Relaxed structures: I41/amd ScPO4(100) on P42/mnm TiO2(110)

1 cell of ScPO4(100) on 2 of TiO2(110), with [001] along [001]; the film is strained by +2.0% and −1.1% in the plane and −0.4% along its normal. The learned potential PET-MAD placed the film on the substrate, for up to three pairs of terminations. DFT then relaxed up to 6 Å on each side of the interface, with the rest of the substrate held and the rest of the film rigid, and the same atoms of each slab alone.

The interface (96 O, 12 P, 12 Sc and 24 Ti atoms), relaxed in r2SCAN+rVV10:
144
Lattice="5.9148 0 0 0 6.4877 0 0 0 51.84" pbc="T T F"
O 0.01 6.484 6.678
O 2.968 6.484 6.678
Ti 1.497 0.003 7.739
Ti 4.454 0.003 7.739
O 1.484 2.026 7.806
O 4.441 2.026 7.806
O 1.485 4.46 7.811
O 4.442 4.46 7.811
Ti 0.004 3.245 8.133
Ti 2.961 3.245 8.133
O 0 0.003 9.216
O 2.958 0.003 9.216
O 0 3.242 9.93
O 2.957 3.242 9.93
Ti 0.012 6.487 11.068
Ti 2.969 6.487 11.068
O 1.478 1.298 11.177
O 4.436 1.298 11.177
O 1.478 5.187 11.177
O 4.435 5.187 11.177
Ti 1.478 3.243 11.289
Ti 4.436 3.243 11.289
O 0 3.244 12.464
O 2.957 3.244 12.464
O 0 0 13.168
O 2.957 0 13.168
Ti 1.479 0 14.438
Ti 4.436 0 14.438
O 1.479 1.974 14.438
O 4.436 1.974 14.438
Ti 0 3.244 14.438
Ti 2.957 3.244 14.438
O 1.479 4.514 14.438
O 4.436 4.514 14.438
O 0 0 15.708
O 2.957 0 15.708
O 0 3.244 16.412
O 2.957 3.244 16.412
Ti 0 0 17.682
Ti 2.957 0 17.682
O 1.479 1.27 17.682
O 4.436 1.27 17.682
Ti 1.479 3.244 17.682
Ti 4.436 3.244 17.682
O 1.479 5.218 17.682
O 4.436 5.218 17.682
O 0 3.244 18.952
O 2.957 3.244 18.952
O 0 0 19.656
O 2.957 0 19.656
Ti 1.448 0.053 20.83
O 4.457 1.962 20.949
Ti 5.904 3.291 20.933
O 1.478 4.515 20.904
O 4.436 4.519 20.884
Ti 4.35 0.052 20.955
O 1.454 1.959 20.97
Ti 2.961 3.294 21.009
O 0.002 6.324 22.12
O 2.984 0.057 22.265
O 5.869 3.314 22.945
O 2.985 3.377 22.865
Ti 0.031 6.185 23.913
O 1.264 1.114 24.109
Ti 1.437 3.212 24.118
O 4.685 1.161 24.172
Ti 3.005 0.344 24.277
Ti 4.411 3.251 24.444
O 1.572 5.19 24.444
O 4.374 5.202 24.359
O 2.877 2.374 25.024
O 0.126 3.249 25.501
O 3.253 0.218 26.433
O 3.867 3.787 26.575
P 4.317 0.3 27.548
O 5.275 1.505 27.536
O 5.402 5.682 27.497
O 1.901 2.372 27.639
Sc 5.772 3.566 27.555
P 2.842 3.598 27.687
O 1.791 4.733 27.685
Sc 1.412 0.323 27.751
O 3.394 0.264 28.795
O 3.8 3.574 28.896
O 0.88 0.316 29.733
O 0.385 3.528 29.725
Sc 2.875 0.298 30.922
P 5.81 0.302 30.924
O 4.821 1.477 30.917
O 2.358 2.357 30.921
P 1.368 3.541 30.905
Sc 4.334 3.543 30.916
O 2.349 4.732 30.918
O 4.831 5.607 30.912
O 0.876 0.3 32.102
O 0.397 3.544 32.102
O 3.355 0.301 32.999
O 3.833 3.542 32.999
Sc 1.374 0.3 34.185
P 4.332 0.3 34.184
O 5.313 1.484 34.185
O 1.873 2.361 34.185
P 2.857 3.543 34.184
Sc 5.814 3.544 34.185
O 1.877 4.728 34.184
O 5.313 5.604 34.184
O 3.354 0.3 35.37
O 3.834 3.543 35.37
O 0.876 0.299 36.267
O 0.398 3.545 36.267
Sc 2.857 0.3 37.453
P 5.814 0.3 37.453
O 4.834 1.484 37.452
O 2.356 2.36 37.452
P 1.374 3.544 37.453
Sc 4.332 3.544 37.453
O 2.356 4.728 37.453
O 4.831 5.605 37.453
O 0.876 0.3 38.638
O 0.397 3.544 38.638
O 3.355 0.301 39.535
O 3.833 3.542 39.535
Sc 1.35 0.301 40.73
P 4.326 0.3 40.721
O 5.308 1.483 40.721
O 1.878 2.361 40.722
P 2.862 3.543 40.719
Sc 5.84 3.545 40.731
O 1.88 4.726 40.72
O 5.309 5.605 40.72
O 3.336 0.298 41.903
O 3.85 3.546 41.903
O 0.811 0.298 42.79
O 0.462 3.546 42.789
Sc 2.741 0.299 43.912
Sc 4.447 3.544 43.908
P 5.81 0.299 44.07
O 4.778 1.463 44.083
O 2.411 2.38 44.084
P 1.378 3.544 44.071
O 2.41 4.708 44.086
O 4.777 5.623 44.086
O 0.946 0.3 45.153
O 0.326 3.541 45.154

The strained slab of I41/amd ScPO4(100) alone (48 O, 12 P and 12 Sc atoms), relaxed in r2SCAN+rVV10:
72
Lattice="5.9148 0 0 0 6.4877 0 0 0 32" pbc="T T F"
O 3.285 0.305 6.661
O 3.899 3.55 6.661
P 4.333 0.306 7.75
O 5.365 1.47 7.737
O 1.819 2.386 7.737
P 2.852 3.55 7.75
O 1.82 4.714 7.738
O 5.365 5.63 7.738
Sc 1.486 0.306 7.897
Sc 5.698 3.55 7.896
O 3.417 0.306 9.028
O 3.768 3.55 9.028
O 0.895 0.306 9.913
O 0.375 3.55 9.913
Sc 2.877 0.306 11.094
P 5.818 0.306 11.096
O 4.833 1.49 11.095
O 2.351 2.366 11.095
Sc 4.308 3.55 11.094
P 1.367 3.55 11.096
O 2.352 4.734 11.095
O 4.833 5.61 11.095
O 0.875 0.306 12.283
O 0.395 3.55 12.283
O 3.353 0.307 13.18
O 3.832 3.549 13.18
Sc 1.373 0.306 14.366
P 4.33 0.306 14.366
O 5.311 1.49 14.367
O 1.872 2.367 14.367
P 2.855 3.55 14.366
Sc 5.812 3.55 14.366
O 1.875 4.734 14.365
O 5.311 5.61 14.366
O 3.353 0.307 15.551
O 3.832 3.55 15.551
O 0.874 0.305 16.449
O 0.396 3.551 16.449
Sc 2.855 0.306 17.634
P 5.812 0.306 17.634
O 4.832 1.49 17.634
O 2.354 2.366 17.634
Sc 4.33 3.55 17.634
P 1.373 3.55 17.634
O 2.354 4.734 17.635
O 4.829 5.611 17.635
O 0.875 0.306 18.819
O 0.395 3.55 18.819
O 3.353 0.307 19.717
O 3.832 3.549 19.717
Sc 1.349 0.307 20.912
P 4.324 0.306 20.902
O 5.307 1.489 20.903
O 1.877 2.367 20.903
P 2.86 3.549 20.901
Sc 5.839 3.551 20.912
O 1.878 4.732 20.901
O 5.307 5.611 20.902
O 3.334 0.304 22.085
O 3.848 3.552 22.085
O 0.809 0.304 22.971
O 0.461 3.552 22.971
Sc 2.739 0.305 24.093
Sc 4.445 3.55 24.09
P 5.808 0.305 24.252
O 4.777 1.469 24.265
O 2.409 2.386 24.265
P 1.376 3.55 24.253
O 2.408 4.714 24.267
O 4.775 5.629 24.268
O 0.945 0.306 25.334
O 0.324 3.547 25.336
